Relaxed surfaces of MnCl6Fr4 (I4/mmm)

Miller indices refer to the conventional cell with roughly a = 5.1 Å, c = 31.0 Å. A slab's termination, or an adsorbate's site, needn't be the most stable one. Unless it was free, the lattice is the bulk crystal's, which may come from another functional.

A (001) slab (12 Cl, 8 Fr and 2 Mn atoms), relaxed in r2SCAN+rVV10+U with the first 8 atoms held:
22
Lattice="7.195 0 0 0 7.195 0 0 0 28.828" pbc="T T F"
Cl 0 0 11.853
Fr 3.598 0 11.874
Fr 0 3.598 11.874
Cl 3.598 3.598 11.853
Fr 0 0 15.416
Cl 3.598 0 15.396
Cl 0 3.598 15.396
Fr 3.598 3.598 15.416
Fr 0 0 8.374
Cl 3.598 0 8.402
Cl 0 3.598 8.402
Fr 3.598 3.598 8.374
Mn 3.598 0 17.948
Cl 1.799 1.799 17.931
Cl 5.396 1.799 17.931
Mn 0 3.598 17.948
Cl 1.799 5.396 17.931
Cl 5.396 5.396 17.931
Fr 0 0 20.428
Fr 3.598 3.598 20.428
Cl 3.598 0 20.466
Cl 0 3.598 20.466

A (001) slab (12 Cl, 8 Fr and 2 Mn atoms), relaxed in r2SCAN+rVV10+U:
22
Lattice="7.195 0 0 0 7.195 0 0 0 28.8684" pbc="T T F"
Cl 0 0 8.402
Fr 3.598 0 8.399
Fr 0 3.598 8.399
Cl 3.598 3.598 8.402
Fr 0 0 11.919
Cl 3.598 0 11.886
Cl 0 3.598 11.886
Fr 3.598 3.598 11.919
Mn 3.598 0 14.434
Cl 1.799 1.799 14.434
Cl 5.396 1.799 14.434
Mn 0 3.598 14.434
Cl 1.799 5.396 14.434
Cl 5.396 5.396 14.434
Fr 0 0 16.949
Fr 3.598 3.598 16.949
Cl 3.598 0 16.983
Cl 0 3.598 16.983
Cl 0 0 20.467
Fr 3.598 0 20.47
Fr 0 3.598 20.47
Cl 3.598 3.598 20.467

A (110) slab (24 Cl, 16 Fr and 4 Mn atoms), relaxed in r2SCAN+rVV10+U:
44
Lattice="7.195 0 0 -3.5975 15.6498 0 0 0 31.09" pbc="T T F"
Cl 1.787 0 8.354
Fr 0.077 2.546 10.065
Cl 3.713 2.466 10.075
Fr 3.675 13.104 10.065
Cl 0.116 13.184 10.076
Mn 3.35 0 10.153
Fr 3.669 6.058 10.218
Fr 0.07 9.592 10.217
Cl 0.076 6.091 10.343
Cl 3.673 9.559 10.343
Cl 5.401 0 11.798
Cl 1.744 0 12.019
Mn 7.07 0 13.732
Cl -0.064 2.532 13.722
Fr 3.556 2.509 13.722
Cl 3.608 6.067 13.713
Cl 0.009 9.583 13.712
Fr -0.041 13.141 13.723
Cl 3.534 13.118 13.722
Fr 0.01 6.062 13.811
Fr 3.606 9.588 13.811
Cl 5.294 0 15.52
Cl 1.697 0 15.576
Fr 3.61 6.062 17.27
Fr 0.01 9.588 17.27
Mn 3.472 0 17.364
Fr -0.042 2.509 17.373
Cl 3.533 2.532 17.374
Cl 0.012 6.067 17.368
Cl 3.608 9.583 17.368
Cl -0.064 13.118 17.374
Fr 3.556 13.141 17.373
Cl 5.342 0 19.077
Cl 1.804 0 19.298
Cl 3.675 6.09 20.738
Cl 0.076 9.559 20.737
Mn 6.948 0 20.942
Fr 0.072 6.058 20.862
Fr 3.669 9.591 20.863
Cl 0.115 2.467 21.02
Fr 3.675 2.546 21.031
Fr 0.078 13.103 21.031
Cl 3.713 13.183 21.019
Cl 5.387 0 22.742

A (112) slab (24 Cl, 16 Fr and 4 Mn atoms), relaxed in r2SCAN+rVV10+U:
44
Lattice="7.195 0 0 0 16.058 0 0 0 30.7243" pbc="T T F"
Cl 1.848 0.291 8.344
Fr 3.673 6.489 8.748
Cl 0.085 6.513 8.923
Fr 0.062 3.119 9.416
Cl 3.703 3.117 9.463
Mn 3.353 0.74 10.132
Fr 0.073 14.347 10.621
Cl 3.717 14.388 10.632
Fr 3.652 11.032 11.623
Cl 5.382 1.139 11.733
Cl 0.061 11.049 11.788
Cl 1.741 1.188 11.931
Cl 3.634 7.532 12.052
Fr 0.035 7.57 12.185
Fr 3.546 4.048 12.997
Cl 7.122 4.054 12.99
Mn 7.064 1.603 13.601
Fr 3.546 15.208 14.191
Cl 7.121 15.193 14.181
Cl 3.605 11.756 15.011
Fr 0.008 11.803 15.159
Cl 5.285 2.011 15.337
Cl 1.687 2.019 15.389
Fr 3.606 8.282 15.559
Cl 0.008 8.329 15.706
Cl 3.523 4.895 16.545
Fr 7.143 4.88 16.534
Mn 3.466 2.427 17.124
Cl 3.524 16.034 17.735
Fr 7.143 16.041 17.728
Fr 3.628 12.516 18.532
Cl 0.032 12.553 18.665
Cl 5.337 2.842 18.795
Cl 3.656 9.037 18.929
Cl 1.783 2.892 18.992
Fr 0.052 9.054 19.094
Cl 0.118 5.701 20.093
Fr 3.669 5.742 20.104
Mn 6.949 3.291 20.594
Cl 0.104 0.914 21.263
Fr 3.658 0.912 21.31
Cl 3.676 13.574 21.794
Fr 0.069 13.597 21.969
Cl 5.444 3.739 22.382
